Relaxed structures from a DFT study of a free-standing (001) film of 6 cation layers cut from β (C2/m) Ga2O3; indexed on a 12.2 × 3.0 × 5.8 Å cell, 2×1 cell, with 2 × (O replaced by NH) on each face per 37 Å² cell

They can include metastable forms, forms that only their symmetry keeps from distorting, and reference structures, such as a clean host or a free molecule. Many lattices were held, and may come from another functional. Learned potentials proposed many of the starting structures, and made any amorphous part.

A film (24 Ga, 4 H, 4 N and 32 O atoms), relaxed in r2SCAN+rVV10:
64
Lattice="6.0842 0 0 1.521 6.1232 0 0 0 31.9" pbc="T T F"
H 6.873 3.3 7.024
H 4.429 5.81 7.46
N 3.133 0.569 7.925
O 3.777 3.881 7.941
N 0.833 3.096 8.022
Ga 1.524 1.303 8.488
O 1.708 6.057 8.5
Ga 2.241 4.261 8.848
Ga 5.212 3.451 8.908
Ga 4.526 0.295 9.094
O 4.755 1.957 10.029
O 1.523 1.91 10.243
O 5.978 4.724 10.157
O 2.973 4.131 10.633
Ga 3.014 2.322 11.375
Ga 6.142 2.034 11.468
O 3.061 0.367 11.743
O 6.049 0.206 11.778
Ga 3.074 5.43 11.935
Ga 6.025 5.351 11.953
O 4.607 2.702 12.485
O 1.475 2.726 12.587
O 3.056 4.989 13.737
O 6.061 4.951 13.746
Ga 1.514 2.177 14.334
Ga 4.56 2.203 14.281
O 3.048 1.186 14.559
O 6.068 1.17 14.553
Ga 1.518 5.376 14.868
Ga 4.557 5.389 14.895
O 1.517 3.507 15.633
O 4.557 3.503 15.622
O 3.035 5.575 16.267
O 6.079 5.577 16.277
Ga 3.035 3.705 17.032
Ga 6.08 3.691 17.005
O 3.048 1.788 17.347
O 6.067 1.771 17.341
Ga 1.518 0.781 17.566
Ga 4.555 0.752 17.619
O 1.497 4.091 18.163
O 4.576 4.13 18.155
O 1.557 0.232 19.313
O 4.509 0.255 19.416
Ga 4.614 3.729 19.947
Ga 1.48 3.652 19.966
O 3.068 2.753 20.123
O 6.057 2.591 20.157
Ga 2.974 0.925 20.431
Ga 6.103 0.635 20.525
O 1.582 4.951 21.267
O 1.511 1.048 21.657
O 4.662 4.358 21.743
O 4.364 1.003 21.871
Ga 4.594 2.664 22.807
Ga 5.431 5.631 22.991
Ga 2.318 4.821 23.051
Ga 1.512 1.656 23.412
O 2.849 3.025 23.4
N 3.725 5.986 23.877
N 5.987 2.392 23.975
O 6.867 5.203 23.958
H 6.213 3.275 24.439
H 3.77 5.783 24.876

A film (24 Ga, 4 H, 4 N and 32 O atoms), relaxed in r2SCAN+rVV10:
64
Lattice="6.0842 0 0 1.521 6.1232 0 0 0 31.9" pbc="T T F"
H 0.828 3.283 7.019
H 1.517 5.973 7.291
O 3.827 3.756 7.905
N 0.894 3.089 8.019
O 3.135 0.564 8.069
N 1.693 6.058 8.295
Ga 1.552 1.304 8.496
Ga 2.329 4.263 8.787
Ga 5.267 3.445 8.897
Ga 4.546 0.301 9.123
O 4.779 1.968 10.054
O 5.949 4.748 10.157
O 1.519 1.864 10.26
O 2.962 4.138 10.609
Ga 3.018 2.325 11.36
Ga 6.141 2.03 11.488
O 6.045 0.194 11.767
O 3.062 0.369 11.762
Ga 3.075 5.426 11.929
Ga 6.019 5.345 11.963
O 4.599 2.717 12.492
O 1.476 2.742 12.583
O 3.053 4.998 13.738
O 6.059 4.955 13.756
Ga 1.511 2.191 14.333
Ga 4.554 2.218 14.288
O 6.064 1.182 14.545
O 3.043 1.198 14.567
Ga 1.516 5.388 14.872
Ga 4.553 5.401 14.898
O 1.515 3.517 15.637
O 4.552 3.515 15.63
O 3.031 5.587 16.27
O 6.078 5.59 16.282
Ga 3.031 3.717 17.038
Ga 6.077 3.705 17.009
O 6.064 1.783 17.343
O 3.045 1.8 17.354
Ga 1.515 0.793 17.57
Ga 4.552 0.765 17.624
O 1.493 4.104 18.168
O 4.572 4.144 18.159
O 1.552 0.245 19.318
O 4.505 0.269 19.422
Ga 1.475 3.665 19.971
Ga 4.609 3.744 19.951
O 3.063 2.767 20.128
O 6.051 2.605 20.161
Ga 2.969 0.939 20.438
Ga 6.097 0.649 20.531
O 1.574 4.964 21.274
O 1.504 1.063 21.662
O 4.656 4.371 21.747
O 4.356 1.016 21.877
Ga 4.584 2.679 22.812
Ga 5.42 5.645 22.995
Ga 2.305 4.835 23.06
Ga 1.502 1.671 23.417
O 2.839 3.04 23.404
N 3.714 6 23.882
N 5.977 2.404 23.981
O 6.853 5.216 23.968
H 6.203 3.286 24.446
H 3.759 5.797 24.881

A film (24 Ga, 4 H, 4 N and 32 O atoms), relaxed in r2SCAN+rVV10:
64
Lattice="6.0842 0 0 1.521 6.1232 0 0 0 31.7" pbc="T T F"
H 3.832 3.313 7.016
H 7.472 5.819 7.452
N 6.177 0.578 7.916
O 6.821 3.891 7.932
N 3.877 3.108 8.015
Ga 4.567 1.313 8.478
O 4.75 6.068 8.489
Ga 5.286 4.273 8.838
Ga 2.171 3.463 8.902
Ga 1.485 0.304 9.086
O 1.714 1.967 10.019
O 4.566 1.92 10.234
O 2.935 4.736 10.152
O 6.015 4.143 10.624
Ga 6.056 2.334 11.364
Ga 3.101 2.044 11.458
O 6.102 0.379 11.739
O 3.007 0.217 11.768
Ga 6.115 5.441 11.929
Ga 2.982 5.365 11.95
O 1.566 2.715 12.471
O 4.519 2.737 12.58
O 3.023 4.969 13.744
O 6.098 5.006 13.733
Ga 1.52 2.213 14.265
Ga 4.559 2.182 14.326
O 3.027 1.182 14.541
O 6.094 1.196 14.559
Ga 1.516 5.4 14.895
Ga 4.564 5.394 14.866
O 1.515 3.514 15.596
O 4.566 3.514 15.626
O 3.05 5.58 16.287
O 6.075 5.586 16.271
Ga 3.051 3.693 16.989
Ga 6.075 3.699 16.999
O 3.028 1.785 17.32
O 6.096 1.786 17.356
Ga 1.525 0.76 17.633
Ga 4.557 0.789 17.588
O 1.526 4.112 18.104
O 4.561 4.052 18.185
O 4.556 0.275 19.335
O 1.527 0.294 19.427
Ga 1.546 3.621 19.85
Ga 4.558 3.593 19.982
O 3.023 2.623 20.209
O 6.126 2.667 20.267
Ga 6.048 0.739 20.517
Ga 3.085 0.691 20.589
O 1.466 4.877 21.227
O 4.651 4.883 21.378
O 4.591 1.068 21.714
O 1.566 0.87 21.951
Ga 6.105 4.537 22.556
Ga 2.764 5.244 22.679
O 3.15 3.595 23.293
Ga 1.991 2.165 23.382
Ga 4.805 1.36 23.52
N 6.198 2.808 23.599
N 7.173 5.708 23.727
O 3.138 1.049 24.259
H 6.139 3.204 24.542
H 7.217 5.363 24.684
